Relaxed structures from a DFT study of Cu on Hf's site in free-standing monolayer 1T-HfS2

They can include metastable forms and reference structures, such as a clean host or a free molecule. Learned potentials proposed many of the starting structures, and made any amorphous part.

A slab (CuHf35S72, charge +2, net moment 1 μB), relaxed in r2SCAN+rVV10:
108
Lattice="21.7999 0 0 -10.8999 18.8793 0 0 0 19" pbc="T T F"
S 9.586 14.1 7.949
S 10.63 15.926 7.863
S 5.384 1.034 8.041
S 1.793 7.333 8.043
S 5.44 7.332 8.027
S 9.064 1.04 8.067
S 12.736 1.038 8.12
S -0.03 4.174 8.125
S 3.561 4.154 8.073
S 7.245 4.192 8.053
S 10.899 4.2 8.083
S 14.542 4.186 8.121
S 18.187 4.157 8.145
S -1.837 7.333 8.08
S 12.719 7.348 8.1
S 16.345 7.335 8.115
S 9.081 7.373 8.073
S -3.651 10.483 8.105
S -0.023 10.497 8.058
S 3.624 10.512 8.057
S 10.91 10.544 8.132
S 14.549 10.484 8.143
S 7.253 10.602 8.144
S -5.458 13.603 8.116
S -1.831 13.638 8.079
S 1.808 13.669 8.076
S -7.338 16.742 8.068
S -3.654 16.779 8.06
S 0.001 16.786 8.097
S 1.574 0.964 8.224
S 16.384 1.034 8.155
S 12.819 13.541 8.155
S 5.517 13.636 8.198
S 3.66 16.787 8.161
S 20.124 0.973 8.278
S 7.3 16.763 8.273
Hf 7.236 0.009 9.495
Hf 10.878 0.015 9.526
Hf 5.416 3.139 9.485
Hf 9.062 3.146 9.49
Hf 12.703 3.15 9.537
Hf -0.014 6.303 9.499
Hf 3.605 6.261 9.465
Hf 7.264 6.28 9.492
Hf 10.888 6.291 9.52
Hf 18.162 6.282 9.531
Hf -1.821 9.434 9.514
Hf 1.796 9.435 9.468
Hf 5.408 9.366 9.451
Hf 9.082 9.445 9.519
Hf 12.736 9.404 9.543
Hf -3.627 12.581 9.54
Hf -0.035 12.588 9.505
Hf 3.54 12.604 9.494
Hf 12.751 15.649 9.549
Hf -5.437 15.734 9.482
Hf -1.824 15.743 9.517
Hf -7.312 18.872 9.483
Hf 14.522 0.019 9.6
Hf 18.162 0.03 9.615
Hf 1.76 3.148 9.606
Hf -1.798 3.161 9.644
Hf 16.353 3.153 9.581
Hf 14.53 6.277 9.551
Hf -5.435 9.416 9.567
Hf -7.209 12.544 9.624
Hf 11.018 12.561 9.638
Hf 1.796 15.758 9.566
Hf 5.421 15.761 9.627
Cu -0.022 0.188 9.659
Hf 7.042 12.476 9.782
Hf 9.058 15.795 9.853
S -9.311 17.893 10.755
S 3.627 2.068 10.943
S 7.232 2.096 10.92
S 5.425 5.242 10.907
S 9.056 5.245 10.936
S 0.01 8.401 10.937
S 3.618 8.381 10.906
S 7.238 8.394 10.918
S 1.802 11.526 10.936
S 9.089 11.605 10.936
S -5.51 17.828 10.922
S -1.86 17.841 10.942
S 9.301 18.005 10.938
S 10.865 2.106 10.953
S 14.513 2.114 11.004
S 18.153 2.115 11.048
S 12.691 5.25 10.97
S -1.803 5.292 11.007
S 1.811 5.289 10.967
S 16.35 5.256 10.994
S -3.608 8.375 10.98
S 10.875 8.4 10.962
S 14.527 8.38 10.995
S -5.39 11.51 11.025
S -1.799 11.532 10.963
S 12.76 11.505 11.046
S -7.272 14.712 10.989
S -3.656 14.702 10.951
S -0.029 14.68 10.96
S 3.592 14.66 10.999
S 1.786 17.841 10.995
S 0.003 2.263 11.137
S 5.327 11.46 11.054
S 7.266 14.639 11.084
S 10.963 14.665 11.084
S 5.452 17.845 11.063

A slab (CuHf35S72, charge +2, net moment 1 μB), relaxed in r2SCAN+rVV10:
108
Lattice="21.7999 0 0 -10.8999 18.8793 0 0 0 19" pbc="T T F"
S 19.987 0.89 7.923
S 0.124 4.238 7.943
S 18.134 4.187 7.867
S 16.319 1.015 7.996
S 14.527 4.172 8.024
S 16.35 7.332 8.003
S -1.823 7.365 7.958
S 1.876 7.371 8.013
S -3.652 10.514 8.024
S -0.002 10.515 8.012
S 3.653 10.5 8.042
S 1.803 13.647 8.049
S 7.26 16.704 8.015
S 3.612 16.764 8.048
S 9.035 1.043 8.136
S 12.688 1.033 8.075
S 3.738 4.225 8.056
S 7.267 4.178 8.138
S 10.891 4.177 8.091
S 9.093 7.326 8.087
S 12.713 7.328 8.053
S 5.496 7.353 8.063
S 7.281 10.477 8.061
S 10.903 10.477 8.073
S 14.524 10.496 8.057
S 5.448 13.616 8.051
S 9.083 13.591 8.063
S -5.486 13.682 8.099
S -1.845 13.665 8.068
S 12.705 13.657 8.116
S 10.895 16.689 8.083
S -3.692 16.808 8.148
S -0.035 16.789 8.092
S -7.324 16.907 8.247
S 5.317 1.014 8.265
S 1.4 1.075 8.64
Hf 19.949 3.124 9.118
Hf 16.353 3.105 9.42
Hf -3.628 6.287 9.41
Hf -0.021 6.337 9.358
Hf -1.824 9.456 9.429
Hf 1.807 9.47 9.444
Hf 7.297 18.844 9.375
Hf 12.725 3.13 9.5
Hf 1.98 3.428 9.493
Hf 10.922 6.286 9.519
Hf 14.55 6.272 9.457
Hf 3.706 6.414 9.497
Hf 9.098 9.43 9.517
Hf 12.724 9.423 9.496
Hf 16.342 9.435 9.46
Hf 5.477 9.481 9.5
Hf -3.65 12.585 9.497
Hf -0.015 12.601 9.477
Hf 3.621 12.593 9.483
Hf 7.266 12.582 9.502
Hf 10.897 12.565 9.526
Hf 14.506 12.584 9.527
Hf -1.84 15.737 9.541
Hf 1.801 15.731 9.505
Hf 5.436 15.719 9.479
Hf 9.06 15.69 9.502
Cu 10.668 18.472 9.505
Hf 0.002 18.87 9.541
Hf 3.646 18.855 9.478
Hf 7.26 0.003 9.588
Hf 5.501 3.147 9.632
Hf 9.104 3.147 9.564
Hf 7.301 6.297 9.551
Hf -5.485 15.714 9.583
Hf 12.671 15.741 9.636
Hf -7.27 18.836 9.884
S 0.233 1.754 10.359
S -1.775 5.112 10.732
S 18.303 2.114 10.756
S 14.591 2.091 10.903
S 12.757 5.234 10.929
S 16.404 5.208 10.851
S 1.79 5.346 10.934
S -3.61 8.344 10.861
S -0.014 8.38 10.855
S 3.619 8.433 10.933
S 10.918 8.381 10.95
S 14.559 8.362 10.908
S -5.445 11.502 10.926
S -1.825 11.517 10.905
S 1.799 11.535 10.909
S 5.433 11.541 10.94
S -0.01 14.67 10.945
S 3.622 14.677 10.929
S 7.23 14.66 10.942
S 1.828 17.824 10.946
S 5.475 17.828 10.891
S 9.009 17.778 10.924
S 7.291 2.104 11.037
S 10.931 2.095 10.973
S 3.609 2.229 11.049
S 5.447 5.307 10.98
S 9.108 5.254 10.983
S 7.268 8.409 10.956
S 9.07 11.521 10.952
S 12.714 11.507 10.955
S -7.276 14.638 11.01
S 10.836 14.635 10.992
S -3.648 14.664 10.975
S -1.824 17.823 10.995
S -9.217 17.755 11.084
S -5.438 17.798 11.133

A slab (CuHf35S72, charge +2, net moment 1 μB), relaxed in r2SCAN+rVV10:
108
Lattice="21.7999 0 0 -10.8999 18.8793 0 0 0 19" pbc="T T F"
S -0.003 10.48 7.843
S 3.653 10.477 7.846
S 1.822 13.642 7.843
S 9.057 1.041 7.927
S 12.722 1.054 7.902
S 16.367 1.058 7.915
S 19.924 1.083 7.931
S 7.212 4.162 7.946
S 10.874 4.196 7.91
S 14.532 4.196 7.909
S 18.168 4.176 7.916
S -1.839 7.323 7.869
S 1.821 7.31 7.879
S 5.457 7.319 7.881
S 9.07 7.35 7.919
S 16.348 7.334 7.902
S 12.704 7.364 7.91
S -3.642 10.49 7.887
S 7.29 10.494 7.881
S 14.527 10.516 7.927
S 10.902 10.553 7.947
S -1.822 13.638 7.895
S 5.479 13.647 7.88
S -0.005 16.788 7.887
S 3.638 16.811 7.869
S 1.533 0.288 8.008
S 0.066 4.141 8.002
S 3.525 4.108 8.02
S -5.439 13.662 7.989
S 9.104 13.772 8.02
S -3.651 16.759 7.989
S 7.346 16.751 8.001
S 11.417 17.408 8.008
S 5.328 0.953 8.091
S 12.739 13.788 8.091
S -7.203 16.745 8.195
Hf 10.907 0.004 9.343
Hf 12.702 3.158 9.334
Hf 3.678 6.333 9.308
Hf 10.896 6.296 9.339
Hf 14.517 6.3 9.335
Hf -0.057 6.353 9.288
Hf 1.816 9.447 9.266
Hf 5.452 9.438 9.313
Hf 16.35 9.431 9.343
Hf -1.823 9.455 9.298
Hf 7.254 12.528 9.308
Hf 0.013 12.579 9.279
Hf 3.626 12.583 9.266
Hf 1.8 15.731 9.299
Hf 5.369 15.752 9.288
Hf 14.521 0.023 9.355
Hf 18.142 0.023 9.381
Hf 5.43 3.107 9.411
Hf 9.074 3.144 9.362
Hf 16.331 3.158 9.366
Hf 19.951 3.156 9.382
Hf 7.276 6.277 9.366
Hf 18.141 6.292 9.354
Hf 9.102 9.44 9.367
Hf 12.714 9.449 9.362
Hf -7.246 12.562 9.39
Hf -3.606 12.559 9.355
Hf 10.925 12.623 9.411
Hf -1.78 15.723 9.355
Hf -3.601 18.874 9.39
Cu 21.627 0.101 9.485
Hf -5.343 15.671 9.523
Hf 1.778 3.377 9.657
Hf 8.864 15.65 9.656
Hf -8.901 15.741 9.787
Hf -7.182 18.718 9.787
S -0.014 1.962 10.742
S 0.011 8.402 10.733
S 3.626 8.4 10.74
S 1.833 11.527 10.713
S 5.438 11.538 10.741
S 3.629 14.668 10.733
S 9.195 17.911 10.739
S 7.267 2.096 10.827
S 10.899 2.096 10.779
S 14.519 2.101 10.785
S 18.145 2.11 10.824
S 9.079 5.245 10.791
S 12.709 5.248 10.775
S -1.814 5.266 10.783
S 5.427 5.258 10.791
S 16.34 5.255 10.785
S -3.615 8.394 10.76
S 7.249 8.401 10.766
S 10.897 8.394 10.791
S 14.534 8.392 10.779
S -5.415 11.505 10.8
S -1.768 11.51 10.756
S 12.718 11.538 10.827
S 9.06 11.551 10.791
S 0.048 14.655 10.756
S -1.771 17.817 10.8
S 1.823 17.813 10.76
S 5.433 17.817 10.783
S 3.557 2.1 10.878
S 1.79 5.381 10.905
S -3.51 14.613 10.862
S 7.135 14.638 10.905
S 10.86 14.75 10.877
S -7.124 14.573 11
S -5.282 17.763 11
S -8.933 17.744 11.157

A slab (CuHf35S72, charge +2, net moment 3 μB), relaxed in r2SCAN+rVV10:
108
Lattice="21.7999 0 0 -10.8999 18.8793 0 0 0 19" pbc="T T F"
S 19.987 0.879 7.942
S 0.119 4.237 7.94
S 18.134 4.179 7.871
S 16.327 1.01 8.013
S 3.733 4.226 8.045
S 14.532 4.169 8.03
S 16.349 7.329 8.003
S -1.824 7.365 7.954
S 1.873 7.373 8.003
S -3.653 10.514 8.021
S -0.003 10.517 8.007
S 3.654 10.505 8.036
S 1.804 13.65 8.049
S 7.26 16.709 8.035
S 9.034 1.041 8.131
S 12.693 1.031 8.079
S 7.269 4.179 8.127
S 10.895 4.178 8.088
S 9.097 7.329 8.082
S 12.717 7.327 8.053
S 5.497 7.357 8.052
S 7.284 10.483 8.06
S 10.904 10.478 8.073
S 14.525 10.493 8.055
S 5.449 13.624 8.057
S 9.082 13.597 8.071
S -5.487 13.682 8.095
S -1.847 13.665 8.065
S 12.704 13.656 8.117
S 10.889 16.682 8.086
S -3.694 16.808 8.144
S -0.035 16.789 8.091
S 3.616 16.765 8.059
S -7.329 16.908 8.244
S 5.315 1.012 8.257
S 1.401 1.07 8.639
Hf 19.949 3.129 9.13
Hf 16.352 3.106 9.432
Hf -3.628 6.29 9.405
Hf -0.019 6.339 9.353
Hf -1.824 9.458 9.426
Hf 1.808 9.472 9.436
Hf 7.295 18.841 9.407
Hf 12.724 3.131 9.502
Hf 1.977 3.428 9.487
Hf 7.3 6.3 9.539
Hf 10.922 6.287 9.516
Hf 14.549 6.273 9.462
Hf 3.707 6.416 9.484
Hf 9.098 9.432 9.514
Hf 12.724 9.423 9.496
Hf 16.341 9.437 9.459
Hf 5.477 9.483 9.492
Hf -3.651 12.585 9.494
Hf -0.015 12.603 9.473
Hf 3.621 12.594 9.483
Hf 7.266 12.583 9.508
Hf 10.897 12.566 9.527
Hf 14.505 12.586 9.523
Hf -1.842 15.738 9.536
Hf 1.8 15.732 9.507
Hf 5.434 15.719 9.497
Hf 9.06 15.692 9.52
Cu 10.658 18.475 9.502
Hf 0 18.872 9.539
Hf 3.645 18.856 9.491
Hf 7.259 0.004 9.584
Hf 5.499 3.15 9.616
Hf 9.102 3.149 9.555
Hf -5.487 15.715 9.579
Hf 12.667 15.745 9.64
Hf -7.271 18.838 9.878
S 0.235 1.756 10.361
S -1.774 5.117 10.733
S 18.308 2.122 10.773
S -0.012 8.383 10.849
S 14.587 2.093 10.911
S 12.754 5.234 10.93
S 16.406 5.211 10.854
S 1.793 5.35 10.925
S -3.608 8.343 10.859
S 3.619 8.433 10.923
S 7.266 8.408 10.949
S 10.917 8.381 10.948
S 14.56 8.363 10.909
S -5.446 11.502 10.923
S -1.827 11.519 10.902
S 1.796 11.535 10.905
S 5.43 11.539 10.939
S -0.016 14.671 10.943
S 3.615 14.675 10.936
S 1.82 17.824 10.95
S 5.466 17.828 10.91
S 9.012 17.777 10.943
S 7.286 2.109 11.027
S 10.925 2.096 10.971
S 3.608 2.233 11.039
S 5.446 5.308 10.967
S 9.104 5.254 10.975
S 9.07 11.52 10.954
S 12.715 11.506 10.955
S -7.277 14.637 11.007
S 10.84 14.634 11
S -3.651 14.666 10.972
S 7.229 14.655 10.954
S -1.828 17.824 10.992
S -9.216 17.755 11.087
S -5.44 17.799 11.129

A slab (CuHf35S72, net moment 1 μB), relaxed in r2SCAN+rVV10:
108
Lattice="21.7999 0 0 -10.8999 18.8793 0 0 0 19" pbc="T T F"
S 12.711 1.042 8.045
S 20.008 1.032 7.967
S 16.331 1.053 7.988
S 0.03 4.199 8.015
S 10.887 4.196 8.047
S 14.516 4.205 8.022
S 18.152 4.209 7.986
S -1.814 7.344 8.047
S 12.709 7.354 8.048
S 16.352 7.35 8.045
S 7.279 16.752 8.021
S 5.393 1.018 8.111
S 9.065 1.039 8.068
S 3.623 4.163 8.058
S 7.252 4.186 8.065
S 1.822 7.337 8.057
S 5.44 7.337 8.061
S 9.075 7.347 8.056
S -3.632 10.497 8.07
S 0.002 10.489 8.066
S 3.634 10.489 8.066
S 7.267 10.501 8.064
S 10.9 10.507 8.069
S 14.532 10.509 8.07
S -1.82 13.636 8.082
S 1.818 13.633 8.068
S 5.457 13.633 8.062
S -5.453 13.651 8.101
S 9.106 13.66 8.065
S 12.713 13.699 8.116
S -3.648 16.774 8.1
S -0.006 16.775 8.071
S 3.634 16.777 8.051
S 1.698 0.939 8.189
S -7.274 16.784 8.155
S 10.935 16.936 8.193
Hf 18.19 0.025 9.368
Hf 16.348 3.148 9.437
Hf 19.973 3.112 9.363
Cu -0.002 0 9.495
Hf 7.254 0 9.517
Hf 10.899 0 9.496
Hf 14.543 0 9.475
Hf 1.798 3.114 9.491
Hf 5.434 3.132 9.512
Hf 9.076 3.146 9.492
Hf 12.713 3.147 9.469
Hf -3.628 6.284 9.473
Hf -0.004 6.273 9.477
Hf 3.625 6.278 9.495
Hf 7.26 6.289 9.491
Hf 10.896 6.295 9.485
Hf 14.531 6.295 9.469
Hf -5.45 9.44 9.496
Hf -1.814 9.434 9.497
Hf 1.817 9.432 9.5
Hf 5.45 9.44 9.498
Hf 9.083 9.446 9.494
Hf 12.713 9.446 9.496
Hf -7.273 12.597 9.52
Hf -3.632 12.585 9.524
Hf 0.003 12.584 9.509
Hf 3.64 12.589 9.503
Hf 7.276 12.601 9.501
Hf 10.904 12.607 9.517
Hf -1.815 15.732 9.524
Hf 1.823 15.732 9.5
Hf 5.464 15.745 9.483
Hf 9.101 15.767 9.499
Hf -5.45 15.733 9.558
Hf -9.076 15.77 9.638
Hf -7.295 18.852 9.633
S -0.033 1.938 10.798
S 18.173 2.096 10.842
S 9.203 17.94 10.804
S 7.266 2.102 10.942
S 10.906 2.103 10.921
S 14.547 2.104 10.893
S -1.814 5.182 10.88
S 1.793 5.218 10.929
S 5.442 5.245 10.932
S 9.082 5.245 10.926
S 12.72 5.242 10.911
S 16.352 5.229 10.893
S -3.632 8.37 10.922
S -0.001 8.372 10.925
S 3.633 8.378 10.931
S 7.266 8.39 10.929
S 10.898 8.389 10.928
S 14.532 8.382 10.922
S -5.452 11.527 10.948
S -1.809 11.525 10.945
S 1.824 11.532 10.938
S 5.46 11.542 10.934
S 9.078 11.542 10.938
S 12.714 11.534 10.947
S 0.013 14.683 10.946
S 3.647 14.693 10.929
S 7.277 14.717 10.935
S -1.81 17.837 10.946
S 1.834 17.84 10.924
S 5.504 17.86 10.884
S 3.619 2.128 10.974
S -7.251 14.668 11.009
S -3.616 14.674 10.972
S 10.867 14.68 10.98
S -9.107 17.845 11.033
S -5.429 17.826 11.007

A slab (CuHf35S72, net moment 1 μB), relaxed in r2SCAN+rVV10:
108
Lattice="21.7999 0 0 -10.8999 18.8793 0 0 0 19" pbc="T T F"
S 19.823 1.074 7.617
S 16.259 1.062 7.844
S 18.124 4.244 7.816
S 0.135 4.229 7.896
S -1.828 7.37 7.937
S 7.282 16.681 7.863
S 3.599 16.759 7.921
S 12.657 1.055 7.978
S 3.712 4.184 8.048
S 10.871 4.199 8.045
S 14.505 4.213 7.957
S 5.485 7.333 8.033
S 1.869 7.354 7.977
S 12.705 7.355 8.048
S 16.341 7.357 7.998
S -3.66 10.518 8.031
S -0.012 10.501 7.978
S 3.653 10.479 7.985
S 7.288 10.465 8.029
S 1.796 13.628 7.973
S 5.46 13.592 7.96
S 9.117 13.575 8.033
S -0.055 16.782 8.019
S 9.017 1.045 8.091
S 7.247 4.174 8.116
S 9.085 7.336 8.072
S 10.914 10.497 8.091
S 14.524 10.51 8.089
S -5.485 13.692 8.148
S -1.859 13.653 8.05
S 11.014 16.647 8.114
S 12.731 13.709 8.214
S -3.71 16.787 8.154
S 5.294 0.983 8.304
S -7.326 16.903 8.372
S 1.373 0.974 8.755
Hf 19.949 3.105 9.036
Cu 10.288 18.609 8.958
Hf 7.291 18.863 9.147
Hf 16.345 3.118 9.315
Hf -0.028 6.323 9.332
Hf 5.451 15.728 9.344
Hf 3.645 18.863 9.344
Hf 12.717 3.134 9.424
Hf -3.63 6.284 9.391
Hf 14.543 6.284 9.435
Hf -1.824 9.454 9.419
Hf 1.81 9.462 9.399
Hf -0.009 12.601 9.431
Hf 3.632 12.595 9.403
Hf 1.81 15.735 9.4
Hf 9.1 15.742 9.415
Hf 9.093 3.144 9.519
Hf 1.928 3.377 9.489
Hf 7.289 6.292 9.525
Hf 10.914 6.294 9.495
Hf 3.693 6.384 9.465
Hf 9.094 9.446 9.505
Hf 12.72 9.439 9.519
Hf 16.341 9.443 9.479
Hf 5.477 9.48 9.458
Hf -3.648 12.584 9.517
Hf 7.283 12.606 9.452
Hf 10.909 12.6 9.547
Hf -1.831 15.739 9.512
Hf -0.001 18.872 9.461
Hf 7.248 -0.001 9.57
Hf 5.476 3.12 9.611
Hf 14.505 12.601 9.571
Hf -5.469 15.718 9.662
Hf -9.102 15.801 9.856
Hf -7.291 18.788 10.047
S 0.194 1.719 10.388
S 18.285 2.083 10.628
S -1.786 5.104 10.688
S 5.485 17.855 10.716
S 8.999 17.868 10.7
S 14.59 2.081 10.799
S 16.39 5.185 10.807
S -0.002 8.374 10.823
S 1.818 11.538 10.848
S 3.641 14.697 10.817
S 7.217 14.695 10.841
S 1.846 17.827 10.837
S 10.94 2.09 10.907
S 12.749 5.218 10.888
S 1.769 5.332 10.906
S -3.601 8.339 10.856
S 3.614 8.421 10.887
S 7.253 8.409 10.928
S 10.901 8.375 10.945
S 14.556 8.35 10.915
S -1.793 11.515 10.891
S 5.425 11.548 10.876
S 9.045 11.531 10.938
S 0.029 14.676 10.883
S 7.301 2.111 11.013
S 9.1 5.246 10.952
S 5.437 5.304 10.956
S -5.422 11.49 10.955
S 12.704 11.504 10.991
S -3.589 14.655 10.997
S 10.767 14.656 11.027
S -1.783 17.827 10.951
S 3.596 2.252 11.072
S -7.218 14.596 11.106
S -5.33 17.79 11.185
S -8.956 17.677 11.383

A slab (CuHf35S72, net moment 1 μB), relaxed in r2SCAN+rVV10:
108
Lattice="21.7999 0 0 -10.8999 18.8793 0 0 0 19" pbc="T T F"
S 10.927 16.592 7.629
S -7.191 16.829 7.849
S 12.743 13.547 7.856
S -5.417 13.612 7.925
S 9.058 13.584 7.853
S 7.169 16.861 7.91
S 5.5 1.114 8
S 9.097 1.077 8.011
S 12.706 1.078 8.017
S 16.322 1.113 8.033
S 9.082 7.335 8.04
S 12.731 7.322 8.035
S -3.608 10.444 8.019
S 0.005 10.447 8.048
S 14.558 10.439 7.981
S 3.623 10.456 8.034
S 7.261 10.481 8.009
S 10.899 10.462 7.969
S -1.802 13.619 7.976
S 1.811 13.617 7.986
S 5.433 13.608 7.956
S -3.6 16.807 7.952
S -0.002 16.797 7.983
S 3.597 16.81 7.978
S 1.926 1.277 8.051
S 7.261 4.211 8.068
S 10.908 4.203 8.051
S 14.563 4.19 8.093
S -1.782 7.276 8.138
S 1.786 7.29 8.132
S 5.443 7.335 8.078
S 16.39 7.29 8.079
S 3.575 4.188 8.188
S 18.312 4.089 8.283
S -0.075 4.078 8.354
Cu -10.268 18.483 8.72
S 20.315 0.626 8.832
Hf 9.109 15.718 9.109
Hf -9.083 15.76 9.164
Hf 10.927 12.596 9.338
Hf -5.447 15.738 9.336
Hf 5.426 15.692 9.348
Hf 3.624 0.02 9.371
Hf 7.244 0.007 9.434
Hf 10.853 0.004 9.448
Hf 12.729 9.445 9.426
Hf 9.09 9.452 9.442
Hf -7.26 12.603 9.352
Hf -3.633 12.579 9.405
Hf -0.01 12.571 9.435
Hf 3.621 12.571 9.43
Hf 7.27 12.587 9.414
Hf -1.824 15.728 9.403
Hf 1.797 15.716 9.405
Hf 14.426 0.008 9.452
Hf 5.442 3.155 9.518
Hf 9.077 3.154 9.483
Hf 12.711 3.166 9.502
Hf 7.271 6.299 9.505
Hf 10.897 6.304 9.48
Hf 14.536 6.298 9.502
Hf -5.441 9.439 9.46
Hf -1.816 9.422 9.507
Hf 1.825 9.429 9.511
Hf 5.452 9.43 9.482
Hf 7.013 18.845 9.487
Hf 16.368 3.173 9.582
Hf 0.021 6.284 9.64
Hf 3.64 6.267 9.553
Hf 18.179 6.268 9.553
Hf 1.779 3.113 9.838
Hf -1.713 3.156 10.033
S 9.255 18.144 10.464
S -9.124 17.797 10.612
S -7.305 14.71 10.719
S 7.353 14.773 10.728
S 10.868 14.787 10.66
S -5.461 11.561 10.841
S 9.114 11.594 10.826
S 12.709 11.589 10.812
S -3.653 14.689 10.816
S 3.639 14.689 10.836
S -5.446 17.796 10.817
S 7.293 2.072 10.915
S 10.894 2.082 10.91
S 14.491 2.06 10.936
S 9.1 5.251 10.928
S 12.711 5.254 10.934
S -3.645 8.412 10.942
S 3.659 8.436 10.95
S 7.291 8.423 10.914
S 10.911 8.423 10.886
S 14.524 8.421 10.901
S -1.826 11.561 10.885
S 1.819 11.563 10.895
S 5.472 11.585 10.871
S -0.007 14.686 10.852
S 5.389 17.75 10.908
S -1.817 17.81 10.867
S 1.799 17.805 10.881
S 3.733 1.997 10.995
S 5.489 5.249 10.971
S 16.325 5.26 10.991
S 0.002 8.435 10.987
S 18.054 1.994 11.054
S 1.873 5.337 11.086
S -1.838 5.359 11.167
S 0.093 2.297 11.371

A slab (CuHf35S72, net moment 3 μB), relaxed in r2SCAN+rVV10:
108
Lattice="21.7999 0 0 -10.8999 18.8793 0 0 0 19" pbc="T T F"
S 7.263 4.193 8.048
S 10.9 4.192 8.048
S 14.537 4.193 8.048
S 9.08 7.344 8.048
S 12.719 7.344 8.048
S 10.9 10.493 8.049
S 1.753 1.012 8.085
S 5.433 1.038 8.058
S 9.078 1.039 8.061
S 12.721 1.04 8.06
S 16.366 1.039 8.057
S 20.048 1.011 8.085
S 0 4.197 8.061
S 3.617 4.186 8.057
S 18.183 4.186 8.056
S -1.81 7.34 8.074
S 1.809 7.34 8.074
S 5.44 7.342 8.06
S 16.36 7.342 8.06
S -3.628 10.492 8.074
S 0 10.489 8.081
S 3.627 10.492 8.074
S 7.261 10.497 8.061
S 14.538 10.497 8.061
S -5.449 13.643 8.075
S -1.817 13.635 8.081
S 1.816 13.635 8.081
S 5.448 13.642 8.075
S 9.083 13.654 8.058
S 12.716 13.654 8.058
S -7.266 16.781 8.064
S -3.639 16.776 8.075
S 0 16.775 8.074
S 3.638 16.776 8.075
S 7.265 16.78 8.063
S 10.9 16.852 8.084
Cu -0.001 0 9.501
Hf 3.557 0 9.501
Hf 7.238 0 9.5
Hf 10.9 0 9.5
Hf 14.561 0 9.499
Hf 18.242 0 9.499
Hf -1.779 3.081 9.498
Hf 1.779 3.082 9.499
Hf 5.427 3.133 9.477
Hf 9.076 3.142 9.483
Hf 12.723 3.142 9.483
Hf 16.372 3.133 9.477
Hf -3.619 6.269 9.499
Hf 0 6.267 9.521
Hf 3.619 6.269 9.499
Hf 7.259 6.289 9.483
Hf 10.9 6.293 9.481
Hf 14.541 6.289 9.483
Hf -5.45 9.44 9.5
Hf -1.818 9.431 9.517
Hf 1.817 9.431 9.517
Hf 5.45 9.44 9.5
Hf 9.083 9.448 9.483
Hf 12.717 9.448 9.483
Hf -7.281 12.611 9.501
Hf -3.641 12.59 9.517
Hf 0 12.586 9.52
Hf 3.64 12.59 9.517
Hf 7.28 12.61 9.5
Hf 10.9 12.612 9.479
Hf -5.473 15.746 9.523
Hf -1.824 15.738 9.517
Hf 1.823 15.738 9.517
Hf 5.472 15.746 9.522
Hf -9.122 15.798 9.501
Hf 9.12 15.798 9.5
S 0 2.026 10.915
S 3.634 2.099 10.937
S 7.261 2.104 10.925
S 10.9 2.104 10.926
S 14.539 2.103 10.925
S 18.166 2.098 10.936
S -1.817 5.225 10.941
S 1.816 5.225 10.941
S 5.452 5.237 10.925
S 9.083 5.244 10.919
S 12.716 5.244 10.919
S 16.348 5.236 10.924
S -3.639 8.382 10.939
S 3.638 8.382 10.939
S 7.272 8.387 10.926
S 10.9 8.391 10.919
S 14.527 8.387 10.926
S -5.461 11.537 10.94
S 5.46 11.537 10.94
S 9.09 11.539 10.926
S 12.709 11.539 10.926
S -7.284 14.694 10.943
S 7.283 14.694 10.942
S 10.899 14.683 10.938
S -5.467 17.841 10.943
S -1.822 17.84 10.94
S 1.821 17.84 10.939
S 5.467 17.84 10.942
S -9.148 17.868 10.915
S 9.147 17.867 10.915
S 0 8.386 10.951
S -1.82 11.535 10.952
S 1.819 11.535 10.952
S -3.638 14.686 10.952
S 0 14.687 10.952
S 3.637 14.686 10.952
